Relaxed surfaces of TeRhSc (P63mc)

Miller indices refer to the conventional cell with roughly a = 4.4 Å, c = 36.3 Å. A slab's termination, or an adsorbate's site, needn't be the most stable one. Unless it was free, the lattice is the bulk crystal's, which may come from another functional.

A (0001) slab (10 Rh, 10 Sc and 10 Te atoms), relaxed in r2SCAN with the first 22 atoms held:
30
Lattice="4.4215 0 0 -2.2108 3.8291 0 0 0 49.5165" pbc="T T F"
Rh 0 0 12.047
Te 0 2.553 12.96
Sc 0 0 14.769
Rh 0 2.553 15.681
Te 2.211 1.276 16.594
Sc 0 2.553 18.406
Rh 2.211 1.276 19.312
Te 0 0 20.227
Sc 2.211 1.276 22.031
Rh 0 0 22.885
Te 0 2.553 23.889
Sc 2.211 1.276 25.627
Rh 0 2.553 26.614
Te 0 0 27.5
Sc 0 2.553 29.315
Rh 0 0 30.224
Te 2.211 1.276 31.137
Sc 0 0 32.946
Rh 2.211 1.276 33.858
Te 0 2.553 34.771
Sc 2.211 1.276 36.584
Rh 0 2.553 37.49
Sc 0 2.553 7.565
Rh 2.211 1.276 8.447
Te 0 0 9.317
Sc 2.211 1.276 11.13
Te 0 0 38.417
Sc 0 2.553 40.261
Rh 0 0 41.074
Te 2.211 1.276 41.943

A (11-20) slab (50 Rh, 50 Sc and 50 Te atoms), relaxed in r2SCAN:
150
Lattice="7.6583 0 0 0 36.3549 0 0 0 23.743" pbc="T T F"
Te 6.449 7.21 7.25
Te 1.419 10.843 7.249
Te 4.056 14.447 7.245
Te 6.675 18.151 7.246
Te 1.209 25.387 7.25
Te 6.24 29.02 7.249
Te 3.602 32.624 7.245
Te 0.983 36.329 7.246
Te 3.83 3.562 7.292
Te 3.829 21.739 7.292
Sc 1.3 5.414 7.591
Rh 3.794 6.367 7.648
Sc 3.923 9.038 7.577
Rh 6.42 9.995 7.644
Sc 6.554 12.665 7.586
Sc 1.55 16.28 7.631
Sc 6.359 23.592 7.591
Rh 3.864 24.544 7.648
Sc 3.736 27.215 7.577
Rh 1.238 28.172 7.644
Sc 1.105 30.842 7.586
Sc 6.108 34.457 7.631
Sc 6.316 1.771 7.744
Rh 1.159 2.778 7.689
Rh 1.395 13.619 7.662
Rh 4 17.132 7.698
Sc 1.342 19.948 7.744
Rh 6.5 20.955 7.689
Rh 6.264 31.797 7.662
Rh 3.659 35.309 7.698
Sc 2.388 1.747 9.576
Sc 5.023 5.497 9.623
Sc 7.653 9.118 9.606
Sc 2.621 12.742 9.613
Sc 5.222 16.322 9.635
Rh 0.206 17.238 9.65
Sc 5.27 19.924 9.576
Sc 2.636 23.674 9.623
Sc 0.005 27.296 9.606
Sc 5.038 30.919 9.613
Sc 2.436 34.499 9.635
Rh 7.452 35.416 9.65
Te 4.924 0.057 9.686
Rh 5.026 2.781 9.719
Te 7.529 3.706 9.719
Rh 7.651 6.369 9.673
Te 2.49 7.319 9.671
Rh 2.616 9.986 9.667
Te 5.116 10.935 9.673
Rh 5.243 13.6 9.673
Te 0.081 14.581 9.682
Te 2.734 18.234 9.686
Rh 2.632 20.958 9.719
Te 0.129 21.883 9.719
Rh 0.007 24.547 9.673
Te 5.168 25.497 9.671
Rh 5.042 28.164 9.667
Te 2.542 29.112 9.673
Rh 2.416 31.778 9.673
Te 7.577 32.758 9.682
Te 1.151 0.046 11.872
Sc 6.263 1.781 11.872
Rh 1.136 2.766 11.872
Te 3.686 3.674 11.872
Sc 1.223 5.487 11.872
Rh 3.762 6.412 11.872
Te 6.338 7.307 11.872
Sc 3.841 9.106 11.872
Rh 6.395 10.025 11.872
Te 1.309 10.929 11.872
Sc 6.47 12.727 11.872
Rh 1.356 13.656 11.872
Te 3.922 14.543 11.872
Sc 1.413 16.363 11.872
Rh 3.954 17.211 11.872
Te 6.507 18.223 11.872
Sc 1.395 19.959 11.872
Rh 6.522 20.944 11.872
Te 3.972 21.852 11.872
Sc 6.435 23.665 11.872
Rh 3.896 24.589 11.872
Te 1.32 25.485 11.872
Sc 3.818 27.284 11.872
Rh 1.263 28.203 11.872
Te 6.35 29.106 11.872
Sc 1.188 30.905 11.872
Rh 6.302 31.834 11.872
Te 3.736 32.721 11.872
Sc 6.245 34.54 11.872
Rh 3.704 35.389 11.872
Rh 5.026 2.781 14.024
Te 7.529 3.706 14.024
Rh 2.632 20.958 14.024
Te 0.129 21.883 14.024
Te 4.924 0.057 14.057
Sc 5.023 5.497 14.12
Rh 7.651 6.369 14.07
Te 2.49 7.319 14.073
Sc 7.653 9.118 14.137
Rh 2.616 9.986 14.076
Te 5.116 10.935 14.07
Sc 2.621 12.742 14.13
Rh 5.243 13.6 14.07
Te 0.081 14.581 14.061
Sc 5.222 16.322 14.108
Rh 0.206 17.238 14.093
Te 2.734 18.234 14.057
Sc 2.636 23.674 14.12
Rh 0.007 24.547 14.07
Te 5.168 25.497 14.073
Sc 0.005 27.296 14.137
Rh 5.042 28.164 14.076
Te 2.542 29.112 14.07
Sc 5.038 30.919 14.13
Rh 2.416 31.778 14.07
Te 7.577 32.758 14.061
Sc 2.436 34.499 14.108
Rh 7.452 35.416 14.093
Sc 2.388 1.747 14.167
Sc 5.27 19.924 14.167
Sc 6.316 1.771 15.999
Rh 4 17.132 16.045
Sc 1.342 19.948 15.999
Rh 3.659 35.309 16.045
Rh 1.159 2.778 16.054
Rh 3.794 6.367 16.095
Rh 6.42 9.995 16.099
Rh 1.395 13.619 16.081
Sc 1.55 16.28 16.112
Rh 6.5 20.955 16.054
Rh 3.864 24.544 16.095
Rh 1.238 28.172 16.099
Rh 6.264 31.797 16.081
Sc 6.108 34.457 16.112
Sc 1.3 5.414 16.152
Sc 3.923 9.038 16.166
Sc 6.554 12.665 16.157
Sc 6.359 23.592 16.152
Sc 3.736 27.215 16.166
Sc 1.105 30.842 16.157
Te 3.83 3.562 16.451
Te 6.449 7.21 16.493
Te 1.419 10.843 16.494
Te 4.056 14.447 16.498
Te 6.675 18.151 16.497
Te 3.829 21.739 16.451
Te 1.209 25.387 16.493
Te 6.24 29.02 16.494
Te 3.602 32.624 16.498
Te 0.983 36.329 16.497

A (0001) slab (20 Rh, 20 Sc and 20 Te atoms), relaxed in r2SCAN with the first 46 atoms held:
60
Lattice="4.4215 0 0 0 7.6583 0 0 0 51.2549" pbc="T T F"
Sc 2.211 1.276 12.876
Sc 0 5.106 12.876
Rh 0 0 13.785
Rh 2.211 3.829 13.785
Te 0 2.553 14.698
Te 2.211 6.382 14.698
Sc 0 0 16.507
Sc 2.211 3.829 16.507
Rh 0 2.553 17.419
Rh 2.211 6.382 17.419
Te 2.211 1.276 18.332
Te 0 5.106 18.332
Sc 0 2.553 20.145
Sc 2.211 6.382 20.145
Rh 2.211 1.276 21.051
Rh 0 5.106 21.051
Te 0 0 21.965
Te 2.211 3.829 21.965
Sc 2.211 1.276 23.769
Sc 0 5.106 23.769
Rh 0 0 24.624
Rh 2.211 3.829 24.624
Te 0 2.553 25.627
Te 2.211 6.382 25.627
Sc 2.211 1.276 27.366
Sc 0 5.106 27.366
Rh 0 2.553 28.352
Rh 2.211 6.382 28.352
Te 0 0 29.239
Te 2.211 3.829 29.239
Sc 0 2.553 31.054
Sc 2.211 6.382 31.054
Rh 0 0 31.963
Rh 2.211 3.829 31.963
Te 2.211 1.276 32.876
Te 0 5.106 32.876
Sc 0 0 34.685
Sc 2.211 3.829 34.685
Rh 2.211 1.276 35.597
Rh 0 5.106 35.597
Te 0 2.553 36.51
Te 2.211 6.382 36.51
Sc 2.211 1.276 38.322
Sc 0 5.106 38.322
Rh 0 2.553 39.228
Rh 2.211 6.382 39.228
Te 2.211 1.261 7.534
Sc 0 2.459 9.13
Sc 2.211 6.456 9.257
Rh 0 5.146 10.222
Rh 2.211 1.249 10.283
Te 2.211 3.83 10.986
Te 0 0.006 11.081
Te 0 0.025 40.143
Te 2.211 3.803 40.137
Sc 0 2.553 41.999
Sc 2.211 6.335 42.02
Rh 2.211 3.908 42.723
Rh 0 7.489 42.69
Te 0 5.01 43.895

A (11-21) slab (50 Rh, 50 Sc and 50 Te atoms), relaxed in r2SCAN with the first 56 atoms held:
150
Lattice="7.6583 0 0 3.8291 36.4221 0 0 0 25.8725" pbc="T T F"
Rh 5.106 2.474 10.925
Te 7.658 3.359 10.979
Sc 5.106 5.171 11.089
Rh 7.658 6.078 11.145
Te 2.553 6.99 11.2
Sc 7.658 8.795 11.31
Rh 2.553 9.705 11.365
Te 5.106 10.617 11.421
Sc 2.553 12.426 11.531
Rh 5.106 13.33 11.586
Te 7.658 14.243 11.641
Sc 5.106 16.044 11.751
Rh 7.658 16.897 11.802
Te 2.553 17.899 11.863
Sc 5.106 19.634 11.969
Rh 2.553 20.618 12.029
Te 7.658 21.503 12.083
Sc 2.553 23.315 12.193
Rh 7.658 24.222 12.248
Te 5.106 25.134 12.303
Sc 7.658 26.939 12.413
Rh 5.106 27.849 12.468
Te 10.211 28.76 12.524
Sc 5.106 30.57 12.634
Rh 10.211 31.474 12.689
Te 7.658 32.387 12.744
Sc 10.211 34.188 12.854
Rh 7.658 35.041 12.906
Te 5.106 36.042 12.967
Sc 6.382 1.356 13.072
Rh 1.276 2.34 13.132
Te 3.829 3.225 13.186
Sc 1.276 5.037 13.296
Rh 3.829 5.944 13.351
Te 6.382 6.855 13.407
Sc 3.829 8.661 13.516
Rh 6.382 9.571 13.572
Te 1.276 10.482 13.627
Sc 6.382 12.292 13.737
Rh 8.935 13.196 13.792
Te 3.829 14.109 13.848
Sc 8.935 15.909 13.957
Rh 3.829 16.762 14.009
Te 6.382 17.764 14.07
Sc 8.935 19.5 14.176
Rh 6.382 20.484 14.235
Te 3.829 21.369 14.289
Sc 6.382 23.181 14.399
Rh 3.829 24.088 14.455
Te 8.935 24.999 14.51
Sc 3.829 26.805 14.62
Rh 8.935 27.715 14.675
Te 6.382 28.626 14.731
Sc 8.935 30.436 14.841
Rh 6.382 31.34 14.896
Te 3.829 32.253 14.951
Te 2.449 18.083 7.45
Te 7.476 21.691 7.52
Te 4.972 25.339 7.697
Rh 2.445 20.901 7.905
Sc 10.078 23.513 7.906
Te 10.081 28.959 7.916
Sc 4.811 19.661 7.977
Rh 7.615 24.476 8.046
Sc 7.55 27.132 8.119
Te 7.503 32.558 8.125
Rh 5.072 28.095 8.259
Sc 4.986 30.754 8.348
Te 4.911 36.239 8.329
Rh 10.158 31.705 8.493
Te 3.925 3.418 8.58
Sc 10.03 34.358 8.611
Rh 7.585 35.216 8.735
Te 6.492 7.058 8.793
Sc 6.4 1.581 8.903
Rh 1.27 2.591 8.903
Sc 1.365 5.246 8.997
Te 1.394 10.685 9.018
Rh 3.857 6.174 9.14
Sc 3.925 8.86 9.223
Te 3.965 14.352 9.288
Rh 6.415 9.8 9.366
Sc 6.486 12.495 9.448
Rh 8.981 13.419 9.589
Sc 9.079 16.151 9.572
Te 6.449 17.939 9.625
Rh 3.813 17.117 9.714
Sc 8.941 19.717 9.748
Rh 6.305 20.705 9.893
Te 3.827 21.678 9.933
Sc 6.38 23.432 9.938
Rh 3.776 24.336 10.06
Te 8.941 25.281 10.116
Sc 3.825 27.076 10.154
Rh 8.882 27.948 10.277
Te 6.39 28.899 10.334
Sc 8.923 30.7 10.383
Rh 6.32 31.564 10.498
Te 3.826 32.539 10.559
Sc 6.365 34.281 10.619
Sc 2.508 1.452 10.742
Rh 3.738 35.197 10.688
Te 8.867 36.182 10.783
Sc 6.371 34.011 15.094
Rh 3.737 34.918 15.127
Te 8.868 35.908 15.149
Rh 5.138 2.203 15.282
Te 7.634 3.123 15.333
Sc 2.503 1.171 15.358
Sc 5.095 4.904 15.543
Rh 7.702 5.778 15.539
Te 2.536 6.721 15.597
Sc 7.665 8.512 15.767
Rh 2.606 9.384 15.757
Te 5.103 10.323 15.82
Sc 2.582 12.125 15.964
Rh 5.169 12.985 15.971
Te 7.656 13.946 16.056
Sc 5.112 15.693 16.115
Rh 7.796 16.553 16.109
Sc 5.075 19.389 16.204
Rh 2.514 20.422 16.24
Te 2.593 17.731 16.399
Sc 2.465 23.04 16.492
Rh 7.62 23.962 16.46
Te 7.548 21.166 16.674
Sc 7.564 26.622 16.701
Rh 5.071 27.574 16.675
Te 4.995 24.787 16.912
Sc 4.997 30.232 16.919
Rh 10.161 31.178 16.886
Te 10.094 28.395 17.131
Sc 10.035 33.834 17.09
Rh 7.603 34.704 17.079
Sc 6.417 1.074 17.202
Rh 1.253 2.079 17.308
Te 7.518 31.993 17.366
Sc 1.361 4.698 17.572
Rh 3.842 5.653 17.562
Te 4.919 35.681 17.585
Te 3.922 2.836 17.746
Sc 3.933 8.3 17.8
Rh 6.421 9.257 17.785
Te 6.494 6.462 18.012
Sc 6.543 11.886 18.006
Rh 1.382 12.854 17.987
Sc 1.627 15.451 18.062
Te 1.42 10.063 18.239
Rh 3.888 16.239 18.161
Te 4.081 13.599 18.504

A (11-22) slab (50 Rh, 50 Sc and 50 Te atoms), relaxed in r2SCAN with the first 58 atoms held:
150
Lattice="7.6583 0 0 0 36.6228 0 0 0 25.7518" pbc="T T F"
Rh 2.553 9.385 10.848
Rh 1.276 27.697 10.848
Te 5.106 10.291 10.958
Te 6.382 28.603 10.958
Sc 2.553 12.091 11.177
Sc 1.276 30.402 11.177
Rh 5.106 12.99 11.287
Rh 6.382 31.302 11.287
Te 0 13.898 11.397
Te 3.829 32.21 11.397
Sc 5.106 15.689 11.615
Sc 6.382 34 11.615
Rh 0 16.537 11.718
Rh 3.829 34.848 11.718
Te 2.553 17.534 11.839
Te 1.276 35.845 11.839
Sc 6.382 0.948 12.049
Sc 5.106 19.259 12.049
Rh 1.276 1.927 12.168
Rh 2.553 20.238 12.168
Te 3.829 2.807 12.275
Te 0 21.119 12.275
Sc 1.276 4.609 12.494
Sc 2.553 22.92 12.494
Rh 3.829 5.511 12.604
Rh 0 23.823 12.604
Te 6.382 6.417 12.714
Te 5.106 24.729 12.714
Sc 3.829 8.213 12.933
Sc 0 26.524 12.933
Rh 6.382 9.118 13.043
Rh 5.106 27.43 13.043
Te 1.276 10.025 13.153
Te 2.553 28.336 13.153
Sc 6.382 11.824 13.372
Sc 5.106 30.135 13.372
Rh 1.276 12.723 13.481
Rh 2.553 31.035 13.481
Te 3.829 13.631 13.592
Te 0 31.943 13.592
Sc 1.276 15.422 13.809
Sc 2.553 33.733 13.809
Rh 3.829 16.27 13.913
Rh 0 34.582 13.913
Te 6.382 17.267 14.034
Te 5.106 35.578 14.034
Sc 2.553 0.681 14.244
Sc 1.276 18.992 14.244
Rh 5.106 1.66 14.363
Rh 6.382 19.971 14.363
Te 0 2.54 14.47
Te 3.829 20.852 14.47
Sc 5.106 4.342 14.689
Sc 6.382 22.653 14.689
Rh 0 5.244 14.799
Rh 3.829 23.556 14.799
Te 2.553 6.151 14.909
Te 1.276 24.462 14.909
Te 2.448 17.987 7.446
Te 1.381 36.298 7.446
Te 4.008 3.281 7.737
Te 7.48 21.592 7.737
Sc 6.678 1.217 8.069
Rh 1.383 2.462 8.07
Te 6.508 6.908 8.129
Sc 4.809 19.529 8.069
Rh 2.446 20.774 8.07
Te 4.979 25.219 8.129
Sc 1.405 5.074 8.23
Sc 2.424 23.385 8.23
Rh 3.865 6.033 8.43
Rh 7.622 24.344 8.43
Sc 3.916 8.683 8.65
Te 1.397 10.521 8.558
Sc 7.572 26.995 8.65
Te 2.432 28.832 8.558
Rh 6.405 9.629 8.837
Rh 5.083 27.941 8.837
Sc 6.48 12.3 9.097
Te 3.963 14.154 9.057
Sc 5.007 30.611 9.097
Te 7.524 32.466 9.057
Rh 1.324 13.209 9.299
Rh 2.505 31.52 9.299
Sc 1.419 15.931 9.446
Sc 2.41 34.242 9.446
Rh 3.815 16.888 9.647
Te 6.45 17.712 9.609
Rh 0.014 35.199 9.647
Te 5.038 36.024 9.609
Sc 2.546 1.169 9.835
Sc 1.283 19.48 9.835
Rh 5.182 2.145 10.042
Rh 6.305 20.457 10.042
Te 0 3.115 10.14
Te 3.829 21.426 10.14
Sc 5.105 4.869 10.25
Sc 6.383 23.18 10.25
Rh 0.051 5.76 10.425
Rh 3.778 24.071 10.425
Te 2.541 6.713 10.543
Te 1.288 25.024 10.543
Sc 7.65 8.496 10.672
Sc 3.837 26.808 10.672
Sc 0.007 7.931 15.17
Rh 2.611 8.805 15.214
Sc 3.822 26.243 15.17
Rh 1.218 27.116 15.214
Te 5.109 9.736 15.331
Te 6.378 28.047 15.331
Sc 2.585 11.522 15.584
Rh 5.171 12.384 15.643
Sc 1.244 29.834 15.584
Rh 6.317 30.696 15.643
Te 0 13.336 15.788
Te 3.829 31.647 15.788
Sc 5.114 15.075 15.949
Sc 6.373 33.386 15.949
Rh 0.142 15.937 15.993
Rh 3.688 34.248 15.993
Sc 6.414 0.447 16.26
Sc 5.073 18.758 16.26
Rh 1.314 1.475 16.36
Te 2.596 17.093 16.357
Rh 2.515 19.786 16.36
Te 1.233 35.404 16.357
Te 3.939 2.184 16.84
Sc 1.367 4.068 16.769
Rh 3.867 4.983 16.794
Te 7.548 20.495 16.84
Sc 2.462 22.379 16.769
Rh 7.621 23.295 16.794
Sc 3.942 7.607 17.195
Rh 6.426 8.564 17.236
Sc 7.546 25.919 17.195
Rh 5.062 26.875 17.236
Te 6.494 5.765 17.306
Te 4.993 24.076 17.306
Sc 6.546 11.165 17.611
Rh 1.389 12.135 17.649
Sc 4.941 29.476 17.611
Rh 2.44 30.446 17.649
Te 1.425 9.335 17.733
Te 2.404 27.646 17.733
Sc 1.635 14.715 17.877
Sc 2.194 33.026 17.877
Rh 3.899 15.503 18.026
Rh 7.588 33.814 18.026
Te 4.087 12.845 18.211
Te 7.401 31.157 18.211

A (11-23) slab (50 Rh, 50 Sc and 50 Te atoms), relaxed in r2SCAN with the first 63 atoms held:
150
Lattice="7.6583 0 0 3.8291 36.955 0 0 0 27.457" pbc="T T F"
Rh 7.658 24.138 11.537
Te 8.935 36.184 11.488
Sc 6.382 12.115 11.591
Te 5.106 25.036 11.701
Sc 2.553 0.939 11.8
Rh 8.935 13.006 11.754
Te 3.829 13.906 11.918
Rh 5.106 1.909 11.977
Sc 7.658 26.815 12.026
Te 7.658 2.782 12.136
Sc 8.935 15.68 12.242
Rh 5.106 27.712 12.189
Rh 3.829 16.521 12.395
Te 10.211 28.61 12.353
Sc 5.106 4.567 12.462
Rh 7.658 5.462 12.625
Te 6.382 17.508 12.575
Sc 5.106 30.394 12.679
Te 2.553 6.36 12.789
Rh 10.211 31.285 12.841
Sc 8.935 19.218 12.887
Te 7.658 32.185 13.005
Sc 7.658 8.139 13.113
Rh 6.382 20.188 13.064
Te 3.829 21.061 13.223
Rh 2.553 9.036 13.277
Sc 10.211 33.959 13.329
Te 5.106 9.934 13.441
Sc 6.382 22.846 13.549
Rh 7.658 34.8 13.482
Rh 3.829 23.741 13.712
Te 5.106 35.787 13.663
Sc 2.553 11.718 13.766
Rh 5.106 12.609 13.929
Te 8.935 24.639 13.876
Sc 6.382 0.543 13.975
Te 7.658 13.509 14.093
Rh 1.276 1.513 14.152
Sc 3.829 26.418 14.201
Te 3.829 2.385 14.311
Sc 5.106 15.283 14.417
Rh 8.935 27.315 14.364
Te 6.382 28.214 14.528
Sc 1.276 4.17 14.636
Rh 7.658 16.124 14.57
Rh 3.829 5.065 14.8
Te 2.553 17.111 14.75
Sc 8.935 29.997 14.853
Te 6.382 5.963 14.963
Rh 6.382 30.888 15.016
Sc 5.106 18.822 15.062
Rh 2.553 19.792 15.239
Te 3.829 31.788 15.18
Sc 3.829 7.742 15.288
Te 7.658 20.664 15.398
Rh 6.382 8.64 15.452
Sc 6.382 33.562 15.504
Te 1.276 9.538 15.616
Sc 2.553 22.45 15.724
Rh 3.829 34.403 15.657
Te 8.935 35.391 15.837
Sc 6.382 11.321 15.941
Rh 7.658 23.344 15.887
Te 7.695 3.506 7.59
Sc 2.539 1.873 7.732
Rh 5.113 2.733 7.924
Sc 5.127 5.284 8.229
Te 2.63 7.109 8.229
Te 6.295 18.228 8.22
Rh 7.624 6.209 8.455
Te 3.654 21.79 8.712
Sc 7.727 8.858 8.88
Te 5.215 10.682 8.899
Sc 8.66 19.75 8.916
Rh 6.285 20.971 9.004
Rh 2.554 9.782 9.125
Te 5.111 36.589 9.219
Sc 6.271 23.567 9.307
Te 8.81 25.405 9.316
Sc 2.645 12.446 9.533
Te 7.791 14.292 9.591
Rh 3.794 24.498 9.551
Sc 6.453 1.306 9.725
Rh 1.313 2.364 9.838
Rh 5.151 13.327 9.784
Sc 3.732 27.14 9.959
Te 6.261 28.971 9.974
Te 3.811 3.192 10.069
Sc 5.251 16.053 10.092
Sc 1.251 5.019 10.241
Rh 8.897 28.054 10.217
Rh 7.643 16.973 10.351
Te 2.62 17.819 10.354
Rh 3.854 5.83 10.453
Te 6.345 6.767 10.635
Sc 8.83 30.71 10.62
Sc 5.114 19.576 10.69
Te 3.695 32.557 10.663
Sc 3.81 8.562 10.884
Rh 6.337 31.62 10.867
Rh 2.479 20.529 10.952
Rh 6.425 9.386 11.112
Te 7.663 21.501 11.112
Sc 6.28 34.304 11.199
Te 1.255 10.354 11.29
Sc 2.56 23.24 11.314
Rh 3.932 35.2 11.413
Te 5.13 24.255 16.026
Sc 2.533 0.068 16.107
Rh 5.14 1.173 16.114
Rh 1.336 12.158 16.064
Te 3.819 13.096 16.27
Sc 7.663 26.017 16.428
Sc 8.938 14.821 16.536
Rh 5.056 26.878 16.511
Te 7.735 1.945 16.619
Rh 3.97 15.676 16.626
Sc 5.19 3.746 16.69
Te 10.22 27.819 16.687
Rh 7.696 4.717 16.769
Te 6.424 16.806 17.057
Sc 8.906 18.476 17.066
Sc 5.09 29.586 17.053
Rh 6.344 19.492 17.221
Rh 10.157 30.448 17.153
Te 2.666 5.45 17.317
Sc 7.763 7.301 17.334
Te 7.682 31.403 17.349
Rh 2.602 8.244 17.417
Sc 10.235 33.161 17.61
Te 3.722 20.177 17.74
Rh 7.458 34.003 17.658
Sc 6.296 22.065 17.782
Rh 3.807 22.978 17.845
Te 5.242 8.987 17.982
Sc 2.716 10.819 17.964
Rh 5.21 11.788 18.056
Te 5.045 35.244 18.068
Sc 5.457 14.349 18.44
Te 8.834 23.728 18.413
Sc 3.731 25.577 18.407
Rh 8.903 26.532 18.514
Rh 7.72 15.122 18.634
Te 7.91 12.458 18.654
Sc 8.779 29.129 19.039
Te 6.242 27.278 19.055
Rh 6.285 30.084 19.125
Sc 6 32.703 19.445
Te 3.575 30.791 19.739
Rh 3.833 33.456 19.705
